Relaxed crystal structures

Na2Mg3F8 (C2/m), relaxed in r2SCAN:
{"group": "C2/m", "cell": {"a": 10.961, "b": 6.09, "c": 5.143, "beta": 110.08}, "sites": [["Na", "4i", 0.2782, 0, 0.8451], ["Mg", "2a", 0, 0, 0], ["Mg", "4h", 0, 0.2611, 0.5], ["F", "4i", 0.0982, 0, 0.41], ["F", "4i", 0.3945, 0, 0.5613], ["F", "8j", 0.1055, 0.2215, 0.8934]]}

CeLu2MgN4 (Cmmm), relaxed in r2SCAN:
{"group": "Cmmm", "cell": {"a": 9.54, "b": 6.661, "c": 3.402}, "sites": [["Mg", "2a", 0, 0, 0], ["Ce", "2b", 0.5, 0, 0], ["Lu", "4f", 0.25, 0.25, 0.5], ["N", "4g", 0.2508, 0, 0], ["N", "4j", 0, 0.252, 0.5]]}

MgZr2CN2 (R3m), relaxed in r2SCAN:
{"group": "R3m", "cell": {"a": 3.307, "c": 24.516}, "sites": [["Mg", "3a", 0, 0, 0.9119], ["Zr", "3a", 0, 0, 0.3668], ["Zr", "3a", 0, 0, 0.1465], ["C", "3a", 0, 0, 0.7625], ["N", "3a", 0, 0, -0.0059], ["N", "3a", 0, 0, 0.5357]]}

SrMgZr3CN4 (R3m), relaxed in r2SCAN:
{"group": "R3m", "cell": {"a": 3.302, "c": 41.367}, "sites": [["Mg", "3a", 0, 0, 0], ["Sr", "3a", 0, 0, 0.8001], ["Zr", "3a", 0, 0, 0.3945], ["Zr", "3a", 0, 0, 0.2053], ["Zr", "3a", 0, 0, 0.6057], ["C", "3a", 0, 0, 0.9055], ["N", "3a", 0, 0, 0.699], ["N", "3a", 0, 0, 0.0904], ["N", "3a", 0, 0, 0.5098], ["N", "3a", 0, 0, 0.301]]}

SrMgZr2N4 (R-3m), relaxed in r2SCAN:
{"group": "R-3m", "cell": {"a": 3.293, "c": 33.161}, "sites": [["Mg", "3a", 0, 0, 0], ["Sr", "3b", 0, 0, 0.5], ["Zr", "6c", 0, 0, 0.2569], ["N", "6c", 0, 0, 0.3738], ["N", "6c", 0, 0, 0.1129]]}

SrLuMgZr2N5 (R3m), relaxed in r2SCAN:
{"group": "R3m", "cell": {"a": 3.308, "c": 41.414}, "sites": [["Mg", "3a", 0, 0, 0], ["Sr", "3a", 0, 0, 0.8], ["Zr", "3a", 0, 0, 0.3952], ["Zr", "3a", 0, 0, 0.2061], ["Lu", "3a", 0, 0, 0.6076], ["N", "3a", 0, 0, 0.7009], ["N", "3a", 0, 0, 0.092], ["N", "3a", 0, 0, 0.5114], ["N", "3a", 0, 0, 0.9028], ["N", "3a", 0, 0, 0.3025]]}

SrYMgZr2N5 (R3m), relaxed in r2SCAN:
{"group": "R3m", "cell": {"a": 3.331, "c": 41.701}, "sites": [["Mg", "3a", 0, 0, 0], ["Sr", "3a", 0, 0, 0.7988], ["Zr", "3a", 0, 0, 0.3946], ["Zr", "3a", 0, 0, 0.2042], ["Y", "3a", 0, 0, 0.6069], ["N", "3a", 0, 0, 0.7009], ["N", "3a", 0, 0, 0.0913], ["N", "3a", 0, 0, 0.51], ["N", "3a", 0, 0, 0.9007], ["N", "3a", 0, 0, 0.303]]}

BaAcMgNbO6 (F-43m), relaxed in r2SCAN:
{"group": "F-43m", "cell": {"a": 8.107}, "sites": [["Mg", "4a", 0, 0, 0], ["Nb", "4b", 0.5, 0.5, 0.5], ["Ba", "4c", 0.25, 0.25, 0.25], ["Ac", "4d", 0.75, 0.75, 0.75], ["O", "24f", 0.2551, 0, 0]]}

MgZr2O2N2 (F-43m), relaxed in r2SCAN:
{"group": "F-43m", "cell": {"a": 9.053}, "sites": [["Mg", "4a", 0, 0, 0], ["Mg", "4c", 0.25, 0.25, 0.25], ["Zr", "16e", 0.6208, 0.6208, 0.6208], ["N", "16e", 0.3866, 0.3866, 0.3866], ["O", "16e", 0.8656, 0.8656, 0.8656]]}

MgThN2 (Pnma), relaxed in r2SCAN:
{"group": "Pnma", "cell": {"a": 5.778, "b": 3.419, "c": 11.246}, "sites": [["Mg", "4c", 0.1021, 0.25, 0.1012], ["Th", "4c", 0.3978, 0.25, 0.8562], ["N", "4c", 0.2471, 0.25, 0.5109], ["N", "4c", 0.3665, 0.25, 0.2497]]}

SrYMgZr2N5 (P3m1), relaxed in r2SCAN:
{"group": "P3m1", "cell": {"a": 3.36, "c": 14.228}, "sites": [["Mg", "1a", 0, 0, 0.8541], ["Sr", "1a", 0, 0, 0.2663], ["Zr", "1b", "1/3", "2/3", 0.0619], ["Zr", "1c", "2/3", "1/3", 0.482], ["Y", "1b", "1/3", "2/3", 0.6833], ["N", "1a", 0, 0, -0.0059], ["N", "1c", "2/3", "1/3", 0.1567], ["N", "1b", "1/3", "2/3", 0.409], ["N", "1a", 0, 0, 0.5762], ["N", "1c", "2/3", "1/3", 0.7763]]}
